Relaxed surfaces of SrO (Fm-3m)

Miller indices refer to the conventional cell with roughly a = 5.2 Å. A slab's termination, or an adsorbate's site, needn't be the most stable one. Unless it was free, the lattice is the bulk crystal's, which may come from another functional.

A (100) slab with H added as an adsorbate (1 H, 6 O and 6 Sr atoms, net moment 0.4 μB), relaxed in r2SCAN with the first 8 atoms held:
13
Lattice="3.6486 3.6486 0 -3.6486 3.6486 0 0 0 20.5598" pbc="T T F"
O 0 0 6.527
Sr -1.824 1.824 6.48
Sr 1.824 1.824 6.48
O 0 3.649 6.527
Sr 0 0 9.03
O -1.824 1.824 9.03
O 1.824 1.824 9.03
Sr 0 3.649 9.03
O 0.002 3.649 11.483
O 0.001 0.001 11.581
Sr -1.823 1.825 11.693
Sr 1.825 1.825 11.692
H 0.001 0.001 12.588

A (100) slab with H added as an adsorbate (1 H, 6 O and 6 Sr atoms, net moment 0.9 μB), relaxed in r2SCAN with the first 8 atoms held:
13
Lattice="3.6486 3.6486 0 -3.6486 3.6486 0 0 0 20.5598" pbc="T T F"
O 0 0 6.527
Sr -1.824 1.824 6.48
Sr 1.824 1.824 6.48
O 0 3.649 6.527
Sr 0 0 9.03
O -1.824 1.824 9.03
O 1.824 1.824 9.03
Sr 0 3.649 9.03
O -0.002 3.648 11.516
O 3.646 3.648 11.495
Sr 1.822 1.824 11.705
Sr 1.823 5.473 11.705
H -0.003 3.648 12.535

A (100) slab (6 O and 6 Sr atoms), relaxed in HSE06+D4 with the first 8 atoms held:
12
Lattice="3.6486 3.6486 0 -3.6486 3.6486 0 0 0 20.5598" pbc="T T F"
O 0 0 6.527
Sr -1.824 1.824 6.48
Sr 1.824 1.824 6.48
O 0 3.649 6.527
Sr 0 0 9.03
O -1.824 1.824 9.03
O 1.824 1.824 9.03
Sr 0 3.649 9.03
O 0 0 11.512
O 0 3.649 11.512
Sr -1.824 1.824 11.555
Sr 1.824 1.824 11.555

A (100) slab with H added as an adsorbate (1 H, 6 O and 6 Sr atoms, net moment 1 μB), relaxed in HSE06+D4 with the first 8 atoms held:
13
Lattice="3.6486 3.6486 0 -3.6486 3.6486 0 0 0 20.5598" pbc="T T F"
O 0 0 6.527
Sr -1.824 1.824 6.48
Sr 1.824 1.824 6.48
O 0 3.649 6.527
Sr 0 0 9.03
O -1.824 1.824 9.03
O 1.824 1.824 9.03
Sr 0 3.649 9.03
O -3.646 3.649 11.469
O 0.002 3.648 11.504
Sr -1.822 1.823 11.683
Sr -1.822 5.474 11.683
H 0.001 3.648 12.508
